Relaxed structures from a DFT study of Mn on Ga's site at the Ga core of the 90° Shockley partial in GaAs (F-43m)

They can include metastable forms and reference structures, such as a clean host or a free molecule. Learned potentials proposed many of the starting structures, and made any amorphous part.

The defect in the dipole's cell (As288Ga287Mn, charge -2, net moment 4 μB), relaxed in r2SCAN:
576
Lattice="19.6274 -19.6999 0.0151 21.968 19.6999 -0.0305 0 0 16.0337" pbc="T T T"
Ga 17.999 -12.711 0.007
As 10.976 -10.263 0.013
As 17.968 -10.25 0.008
As 24.884 -10.235 0.004
Ga 20.288 -9.433 0.01
As 20.32 -6.976 0.016
As 27.203 -6.977 0.013
Ga 29.508 -6.178 0.027
Ga 8.591 -6.13 0.012
Ga 15.693 -6.136 0.003
Ga 22.639 -6.15 0.016
As 8.503 -3.676 0.017
As 22.753 -3.695 0.023
As 29.551 -3.733 0.022
Ga 3.823 -2.865 0.004
Ga 18.176 -2.868 0.012
Ga 25.074 -2.859 0.021
As 3.501 -0.408 0.037
As 18.496 -0.422 0.005
As 25.397 -0.417 0.01
Ga 20.829 0.415 0.007
As 28.152 2.832 0.002
As 35.444 2.82 -0.016
As 7.652 2.886 -0.001
As 21.133 2.865 0.013
As 14.354 3.011 0.006
Ga 23.472 3.694 0.016
Ga 16.636 3.753 0.018
As 30.593 6.084 0.011
As 16.712 6.188 0.014
As 23.58 6.154 0.008
Ga 32.928 6.942 -0.013
Ga 12.14 7.007 -0.008
Ga 19.006 6.992 0.007
Ga 25.912 6.967 0.011
As 12.133 9.434 -0.002
As 19.027 9.439 0.001
As 25.944 9.431 -0.001
Ga 14.437 10.205 0.017
Ga 28.27 10.249 0.003
Ga 21.323 10.265 -0.006
As 14.415 12.635 0.039
As 21.286 12.721 -0.019
As 28.244 12.715 -0.012
Ga 23.588 13.546 -0.02
Ga 7.942 0.407 0.09
Ga 30.563 3.586 0.053
Ga 31.866 -3.02 0.153
Ga 13.854 0.631 0.295
As 32.417 -0.628 0.57
Ga 11.64 0.617 1.381
As 34.697 -0.618 1.703
As 12.248 -3.59 1.877
As 10.969 2.949 1.921
As 16.988 -16.818 1.995
Ga 19.29 -15.985 2.004
As 19.174 -13.531 2.007
As 26.047 -13.496 1.994
Ga 14.465 -12.749 2.007
Ga 21.48 -12.711 2.007
As 14.463 -10.264 2.004
As 21.443 -10.256 2.011
As 28.303 -10.235 2.004
Ga 30.613 -9.48 2.014
Ga 9.813 -9.4 2.023
Ga 16.797 -9.433 2.014
Ga 23.747 -9.424 2.012
As 30.601 -7.058 2.022
As 16.833 -6.964 2.022
As 23.774 -6.973 2.017
As 9.827 -6.907 2.011
Ga 19.172 -6.152 2.022
Ga 12.179 -6.067 1.952
Ga 26.081 -6.149 2.016
As 5.026 -3.674 2.02
As 19.292 -3.693 2.03
As 26.179 -3.698 2.023
Ga 35.113 -3.027 1.968
Ga 21.633 -2.86 2.027
Ga 28.494 -2.894 2.038
Ga 14.683 -2.811 1.991
As 21.921 -0.411 2.029
As 28.763 -0.439 2.003
Ga 17.487 0.407 2.047
Ga 24.274 0.42 2.013
Ga 39.307 0.43 1.95
As 4.242 2.876 1.996
As 17.714 2.865 2.018
As 24.625 2.868 2.018
Ga 34.141 3.564 1.984
Ga 20.019 3.693 2.022
Ga 27.008 3.66 2.026
Ga 6.495 3.764 1.962
Ga 13.213 3.831 1.985
As 27.081 6.135 2.013
As 34.099 6.068 1.982
As 13.271 6.249 2.013
As 20.129 6.15 2.012
Ga 29.434 6.926 2.028
Ga 8.7 7.039 1.964
Ga 15.578 6.989 2.018
Ga 22.438 6.981 2.012
As 15.585 9.422 2.022
As 22.473 9.442 2.001
As 29.461 9.419 2.005
Ga 17.874 10.242 2.005
Ga 24.787 10.268 2.001
As 17.837 12.688 1.994
As 24.761 12.73 1.989
Ga 20.121 13.524 1.986
Ga 27.079 13.564 1.994
As 20.017 15.977 1.967
Ga 22.295 16.818 1.967
As 21.995 19.277 1.959
Ga 32.9 -6.314 2.079
Ga 7.345 -2.795 2.056
As 15.198 -0.399 2.067
Ga 4.643 0.426 2.058
As 31.703 2.77 2.092
As 32.879 -3.901 2.154
As 7.011 -0.342 2.2
Ga 31.077 0.375 2.33
As 11.774 -0.368 3.674
Ga 35.71 0.401 3.827
Ga 11.193 -2.756 3.924
As 38.104 -0.428 3.886
Ga 9.856 3.82 3.939
As 20.441 -16.822 4.01
Ga 22.731 -15.988 4.016
As 15.675 -13.547 4.006
As 22.621 -13.538 4.015
Ga 17.997 -12.719 4.01
Ga 24.911 -12.708 4.012
As 10.979 -10.274 4.019
As 17.97 -10.259 4.014
As 24.87 -10.262 4.017
Ga 13.301 -9.4 4.005
Ga 20.291 -9.437 4.016
Ga 27.162 -9.446 4.012
As 20.327 -6.98 4.02
As 27.163 -7.016 4.023
As 13.322 -6.913 3.989
Ga 29.467 -6.269 4.025
Ga 15.676 -6.115 4.027
Ga 22.644 -6.148 4.022
Ga 8.673 -6.007 4.02
As 29.482 -3.858 4.036
As 36.241 -3.764 3.999
As 22.761 -3.694 4.025
As 15.771 -3.648 4.043
As 8.7 -3.497 4.023
Ga 3.785 -2.879 4.009
Ga 18.153 -2.854 4.036
Ga 25.083 -2.862 4.03
As 3.439 -0.424 4.005
As 25.361 -0.415 4.027
Ga 1.129 0.423 3.986
As 28.143 2.815 4.05
As 35.412 2.847 3.97
As 14.286 2.873 3.971
As 21.148 2.868 4.025
As 7.574 3.009 3.99
Ga 16.583 3.68 4.015
Ga 23.485 3.699 4.022
Ga 37.747 3.691 3.962
As 16.684 6.135 4.017
As 9.845 6.25 3.955
As 23.594 6.163 4.014
Ga 32.933 6.93 3.997
Ga 12.137 7.032 4.013
Ga 18.983 6.958 4.014
Ga 25.926 6.985 4.012
As 19.013 9.411 4.005
As 12.129 9.457 4.017
As 25.968 9.457 4.002
Ga 14.442 10.201 4.033
Ga 21.31 10.247 4.004
Ga 28.301 10.293 4.002
As 21.274 12.703 3.992
As 28.307 12.78 3.991
Ga 16.688 13.488 4.001
Ga 23.573 13.529 3.989
As 23.459 15.984 3.976
Ga 18.855 16.819 3.958
Ga 31.738 -3.031 4.143
As 18.494 -0.41 4.099
Ga 14.066 0.399 4.065
Ga 20.834 0.416 4.059
Ga 27.709 0.358 4.053
Ga 30.563 3.582 4.107
As 30.593 6.079 4.056
As 14.424 12.625 4.057
Ga 8.072 0.617 4.263
As 31.329 -0.663 4.528
Ga 10.3 0.607 5.315
As 34.854 -0.474 5.899
Ga 39.25 0.416 5.915
As 10.938 2.928 5.915
As 16.959 -16.826 6.004
Ga 19.27 -15.996 6.013
As 19.162 -13.539 6.019
As 26.046 -13.495 6.03
Ga 14.502 -12.715 6.012
Ga 21.47 -12.717 6.022
As 21.434 -10.262 6.024
As 14.483 -10.245 6.005
As 28.309 -10.242 6.013
Ga 30.611 -9.459 6.035
Ga 9.814 -9.405 6.022
Ga 16.812 -9.427 6.018
Ga 23.737 -9.431 6.022
As 16.849 -6.966 6.019
As 23.762 -6.982 6.03
As 30.603 -7.034 6.041
As 9.826 -6.912 6.021
Ga 19.184 -6.152 6.026
Ga 26.068 -6.165 6.031
Ga 12.172 -6.062 6.01
As 5.001 -3.704 6.004
As 19.308 -3.698 6.029
As 26.152 -3.724 6.041
As 12.226 -3.575 6.014
Ga 21.647 -2.865 6.032
Ga 28.444 -2.901 6.016
Ga 35.088 -2.938 5.99
Ga 7.305 -2.814 6
As 28.927 -0.524 5.96
As 21.954 -0.417 6.049
Ga 4.471 0.418 6.035
Ga 24.284 0.424 6.041
As 4.234 2.881 6.008
As 17.695 2.861 6.027
As 24.616 2.874 6.033
Ga 13.229 3.72 5.98
Ga 20.013 3.683 6.024
Ga 26.984 3.686 6.031
Ga 34.216 3.665 6.016
Ga 6.496 3.765 6.017
As 20.123 6.144 6.02
As 34.15 6.135 5.998
As 13.255 6.17 5.999
As 27.073 6.153 6.022
Ga 8.707 7.023 5.973
Ga 15.557 6.956 6.02
Ga 22.436 6.971 6.016
Ga 29.419 6.958 6.034
As 15.578 9.394 6.03
As 22.469 9.431 6.008
As 29.455 9.44 6.012
Ga 17.87 10.221 6.007
Ga 24.784 10.254 6.005
As 17.84 12.666 5.994
As 24.751 12.713 5.993
Ga 20.117 13.527 5.991
Ga 27.067 13.54 5.988
As 20.011 15.985 5.97
Ga 22.289 16.825 5.975
As 21.977 19.285 5.953
Ga 32.903 -6.278 6.071
As 32.876 -3.854 6.114
Ga 14.636 -2.787 6.069
As 6.746 -0.402 6.058
Ga 17.317 0.417 6.096
As 31.896 2.787 6.112
As 14.935 -0.338 6.209
Ga 32.582 0.39 6.297
As 10.171 -0.405 7.594
Ga 10.812 -2.786 7.916
Ga 35.949 0.383 7.881
Ga 9.871 3.789 7.929
As 20.437 -16.824 8.02
Ga 22.728 -15.992 8.024
As 15.679 -13.536 8.022
As 22.627 -13.536 8.026
Ga 17.999 -12.711 8.027
Ga 24.911 -12.677 8.026
As 10.977 -10.266 8.029
As 17.968 -10.251 8.028
As 24.882 -10.233 8.028
Ga 13.309 -9.426 8.012
Ga 20.288 -9.433 8.03
Ga 27.184 -9.421 8.019
As 13.35 -6.952 7.994
As 20.32 -6.976 8.036
As 27.203 -6.977 8.032
Ga 29.508 -6.178 8.044
Ga 8.593 -6.13 8.025
Ga 15.696 -6.14 8.027
Ga 22.638 -6.149 8.036
As 36.243 -3.795 7.975
As 8.501 -3.672 8.018
As 15.817 -3.682 8.032
As 22.753 -3.695 8.044
As 29.551 -3.732 8.038
Ga 3.809 -2.871 8.017
Ga 18.179 -2.87 8.038
Ga 25.074 -2.858 8.041
As 25.397 -0.416 8.031
As 38.249 -0.438 7.962
Ga 1.11 0.416 8.021
Ga 7.895 0.399 8.032
Ga 20.829 0.414 8.043
Ga 27.775 0.377 7.954
As 28.152 2.832 8.019
As 35.444 2.819 8.002
As 7.633 2.88 7.991
As 21.133 2.864 8.036
As 14.361 3.007 8.015
Ga 23.472 3.694 8.036
Ga 37.75 3.705 7.993
Ga 16.643 3.752 8.028
As 30.593 6.083 8.027
As 9.839 6.22 7.969
As 16.711 6.186 8.028
As 23.58 6.154 8.026
Ga 32.928 6.94 8.003
Ga 12.137 6.996 7.999
Ga 19.004 6.989 8.022
Ga 25.913 6.966 8.028
As 12.13 9.425 8.01
As 19.024 9.436 8.017
As 25.945 9.43 8.015
Ga 14.435 10.2 8.032
Ga 28.272 10.249 8.019
Ga 21.321 10.262 8.01
As 21.281 12.717 7.998
As 28.244 12.715 8.001
Ga 16.691 13.465 7.993
Ga 23.582 13.54 7.996
As 23.474 15.996 7.981
Ga 18.859 16.797 7.98
As 3.447 -0.418 8.07
As 18.496 -0.424 8.058
Ga 30.563 3.585 8.07
As 14.413 12.631 8.055
Ga 31.866 -3.02 8.169
Ga 13.882 0.625 8.266
As 32.419 -0.628 8.587
Ga 11.622 0.633 9.221
As 34.697 -0.619 9.721
As 12.222 -3.575 9.883
As 10.977 2.943 9.905
As 16.986 -16.818 10.016
Ga 19.288 -15.985 10.026
As 19.173 -13.532 10.027
As 26.056 -13.513 10.014
Ga 14.464 -12.75 10.026
Ga 21.479 -12.711 10.029
As 14.463 -10.266 10.025
As 21.443 -10.256 10.031
As 28.307 -10.251 10.018
Ga 30.613 -9.485 10.027
Ga 9.812 -9.404 10.037
Ga 16.796 -9.434 10.034
Ga 23.747 -9.424 10.035
As 30.601 -7.062 10.037
As 16.834 -6.966 10.045
As 23.775 -6.974 10.037
As 9.825 -6.912 10.024
Ga 19.172 -6.153 10.042
Ga 12.171 -6.058 9.962
Ga 26.082 -6.15 10.035
As 5.017 -3.684 10.029
As 26.18 -3.699 10.04
Ga 35.112 -3.029 9.986
Ga 21.633 -2.861 10.048
Ga 14.656 -2.806 10.011
As 28.765 -0.44 10.019
Ga 24.275 0.42 10.035
Ga 39.3 0.43 9.978
As 4.254 2.876 10.012
As 17.698 2.863 10.039
As 24.625 2.868 10.038
Ga 34.14 3.563 10.002
Ga 6.519 3.743 9.984
Ga 20.008 3.689 10.041
Ga 27.008 3.66 10.044
Ga 13.215 3.835 9.989
As 20.123 6.147 10.029
As 27.081 6.134 10.031
As 34.098 6.068 10
As 13.269 6.251 10.024
Ga 29.434 6.925 10.045
Ga 8.711 7.018 9.978
Ga 15.576 6.988 10.032
Ga 22.434 6.978 10.029
As 15.584 9.421 10.038
As 22.47 9.438 10.018
As 29.46 9.417 10.022
Ga 17.873 10.241 10.022
Ga 24.784 10.263 10.017
As 17.836 12.687 10.011
As 24.757 12.725 10.004
Ga 20.12 13.523 10.004
Ga 27.075 13.555 10.007
As 20.016 15.975 9.985
Ga 22.293 16.816 9.987
As 21.986 19.274 9.995
Ga 32.899 -6.317 10.095
As 19.292 -3.694 10.056
Ga 28.495 -2.895 10.056
Ga 7.337 -2.824 10.058
As 7.002 -0.371 10.15
As 15.119 -0.386 10.118
As 21.922 -0.412 10.058
Ga 4.628 0.425 10.059
Ga 17.432 0.409 10.083
As 31.703 2.77 10.109
As 32.879 -3.903 10.171
Ga 31.079 0.376 10.347
As 11.529 -0.327 11.537
Ga 35.706 0.401 11.847
Ga 11.137 -2.741 11.925
As 38.099 -0.429 11.91
As 20.452 -16.822 12.027
Ga 22.743 -15.991 12.033
As 15.674 -13.548 12.025
As 22.627 -13.54 12.032
Ga 17.996 -12.72 12.029
Ga 24.921 -12.718 12.031
As 10.977 -10.272 12.036
As 17.97 -10.26 12.032
As 24.875 -10.27 12.034
Ga 27.168 -9.454 12.026
Ga 13.297 -9.392 12.021
Ga 20.29 -9.438 12.034
As 20.328 -6.982 12.039
As 27.166 -7.023 12.038
As 13.314 -6.901 12.004
Ga 29.469 -6.272 12.04
Ga 15.669 -6.108 12.045
Ga 22.644 -6.148 12.04
Ga 8.664 -6.027 12.033
As 36.241 -3.765 12.017
As 22.764 -3.696 12.043
As 8.68 -3.525 12.031
Ga 3.796 -2.882 12.028
Ga 25.085 -2.863 12.047
As 3.47 -0.425 12.031
As 25.367 -0.416 12.044
Ga 1.149 0.423 12.009
As 35.411 2.847 11.988
As 14.25 2.89 11.996
As 21.14 2.866 12.043
As 7.634 2.97 12.003
Ga 16.561 3.677 12.035
Ga 23.479 3.697 12.04
Ga 37.745 3.691 11.981
Ga 9.914 3.789 11.973
As 16.676 6.134 12.035
As 9.857 6.227 11.97
As 23.589 6.161 12.031
Ga 32.932 6.931 12.014
Ga 12.14 7.033 12.029
Ga 18.978 6.956 12.031
Ga 25.923 6.982 12.029
As 19.012 9.41 12.022
As 12.13 9.457 12.031
As 25.964 9.453 12.019
Ga 14.443 10.201 12.05
Ga 21.31 10.246 12.021
Ga 28.297 10.286 12.018
As 21.276 12.703 12.008
As 28.299 12.771 12.006
Ga 16.689 13.488 12.018
Ga 23.576 13.53 12.006
As 23.467 15.986 11.993
Ga 18.855 16.818 11.977
As 29.483 -3.861 12.052
As 15.754 -3.641 12.061
Ga 18.138 -2.853 12.054
As 18.465 -0.408 12.12
Ga 13.88 0.429 12.075
Ga 20.815 0.416 12.077
Ga 27.714 0.358 12.07
Ga 8.149 0.557 12.141
As 28.145 2.815 12.067
Ga 30.563 3.583 12.124
As 30.593 6.08 12.073
As 14.425 12.625 12.073
Ga 31.739 -3.032 12.159
As 31.33 -0.664 12.544
Mn 10.402 0.557 13.487
As 34.85 -0.475 13.917
Ga 39.258 0.417 13.931
As 16.963 -16.826 14.019
Ga 19.274 -15.997 14.028
As 19.164 -13.54 14.035
As 26.063 -13.517 14.04
Ga 14.499 -12.711 14.028
Ga 21.473 -12.719 14.037
As 21.436 -10.263 14.04
As 14.48 -10.241 14.02
As 28.313 -10.249 14.027
Ga 9.813 -9.403 14.04
Ga 16.81 -9.425 14.033
Ga 23.739 -9.432 14.035
As 16.847 -6.965 14.032
As 23.764 -6.983 14.045
As 9.821 -6.911 14.039
Ga 19.182 -6.152 14.04
Ga 26.07 -6.168 14.045
Ga 12.16 -6.04 14.021
As 5.016 -3.694 14.025
As 19.305 -3.699 14.04
As 12.19 -3.548 14.028
Ga 21.645 -2.866 14.046
Ga 28.446 -2.902 14.032
Ga 35.087 -2.938 14.007
Ga 7.331 -2.82 14.024
As 28.931 -0.525 13.977
Ga 4.561 0.421 14.034
As 4.259 2.878 14.02
As 10.96 2.94 13.984
As 17.677 2.861 14.044
As 24.616 2.874 14.047
Ga 6.532 3.735 14.035
Ga 20 3.681 14.04
Ga 26.984 3.686 14.046
Ga 34.215 3.666 14.033
Ga 13.222 3.763 14.017
As 20.119 6.143 14.036
As 34.149 6.136 14.016
As 13.265 6.201 14.023
As 27.072 6.153 14.038
Ga 8.72 7.013 13.988
Ga 15.566 6.97 14.041
Ga 22.433 6.972 14.033
As 15.584 9.406 14.049
As 22.47 9.433 14.025
As 29.453 9.439 14.03
Ga 17.875 10.228 14.025
Ga 24.785 10.256 14.022
As 17.845 12.672 14.011
As 24.756 12.718 14.01
Ga 20.121 13.531 14.008
Ga 27.074 13.546 14.007
As 20.017 15.989 13.987
Ga 22.297 16.827 13.993
As 21.99 19.286 13.97
Ga 30.613 -9.461 14.052
As 30.603 -7.035 14.058
Ga 32.904 -6.279 14.088
As 32.875 -3.854 14.131
As 26.154 -3.726 14.056
Ga 14.601 -2.773 14.081
As 6.883 -0.382 14.068
As 21.956 -0.419 14.055
Ga 17.254 0.42 14.102
Ga 24.285 0.424 14.052
As 31.896 2.788 14.129
Ga 29.418 6.958 14.052
As 14.84 -0.316 14.208
Ga 32.58 0.391 14.315
As 10.21 -0.419 15.788
Ga 35.949 0.384 15.895
As 20.444 -16.824 16.031
Ga 22.735 -15.996 16.035
As 15.679 -13.535 16.036
As 22.632 -13.538 16.038
Ga 24.916 -12.68 16.03
Ga 13.306 -9.418 16.026
Ga 27.185 -9.42 16.031
As 13.344 -6.942 16.003
As 36.244 -3.793 15.992
As 15.813 -3.678 16.03
Ga 10.812 -2.789 15.988
As 38.248 -0.437 15.974
Ga 1.146 0.418 16.025
Ga 27.776 0.377 15.969
Ga 37.75 3.706 16.007
Ga 9.889 3.814 15.968
As 9.839 6.24 16.003
Ga 16.693 13.468 16.01
As 23.485 16.002 15.999
Ga 18.861 16.798 15.995
